Computed properties of CsKMgSe2 (P-4m2)

This crystal was derived from CsKMgTe2 (P-4m2; itself a randomly generated crystal) by replacing Te by Se.

Method
VASP relaxed the cell in PBEsol, with PBE PAW potentials (Mg, K_sv, Se, Cs_sv), a 450 eV cutoff, Gaussian smearing of 0.02 eV. That geometry also served for G0W0@LDA (ABINIT). A copy was also relaxed with the machine-learned potential PET-OMAD-S and r2SCAN (GPAW).

Computing times, on virtual CPUs of a shared Intel Xeon server
Method | k-points | One run
PBEsol (VASP) | 5×5×3 | not given
r2SCAN (GPAW) | 5×5×3 | 76 s on 2 CPUs
PBE0@PBE (GPAW) | 3×3×2 | 28 s on 2 CPUs
G0W0@LDA (ABINIT) | 2×2×2 | not given
PET-OMAD-S | n/a | under 1 s on 1 CPU
One run is the wall time to compute the 5-atom cell from scratch, at fixed geometry with those k-points, plus any analysis of its bands, orbitals and charges, which differs between methods.

The G0W0@LDA gap is rough, as its k-mesh is coarse.

Structure
{"space_group": "P-4m2 (No. 115)", "abc_angstrom": [4.844, 4.844, 7.142], "angles": [90, 90, 90], "sites": [["Mg", "1a", 0, 0, 0], ["K", "1c", 0.5, 0.5, 0.5], ["Se", "2g", 0.5, 0, 0.1826], ["Cs", "1d", 0, 0, 0.5]]}

Stability
At 0 K, PBEsol finds no imaginary vibration at the zone centre, though PET-OMAD-S finds a vibration that is very soft or unstable.

Properties
Property | Method and value
Band gap (eV) | PBEsol gives 1.49, G0W0@LDA gives 2.61, r2SCAN gives 2.05
Formation energy (eV/atom) | PBEsol gives −0.840, PET-OMAD-S gives −0.857, r2SCAN gives −1.026
Volume per atom (Å³) | PBEsol gives 33.51, PET-OMAD-S gives 33.39, r2SCAN gives 34.26
Mean static permittivity | PBEsol gives 8.7
Bulk modulus (GPa) | PBEsol gives 25, PET-OMAD-S gives 27, r2SCAN gives 26
Harmonic-mean electron mass (m_e) | PBEsol gives 0.289, r2SCAN gives 0.318
Mean electronic permittivity | PBEsol gives 4.57
Shear modulus (GPa) | PBEsol gives 9, PET-OMAD-S gives 10, r2SCAN gives 9

In PBEsol the gap is indirect; the valence edge is mainly Se p.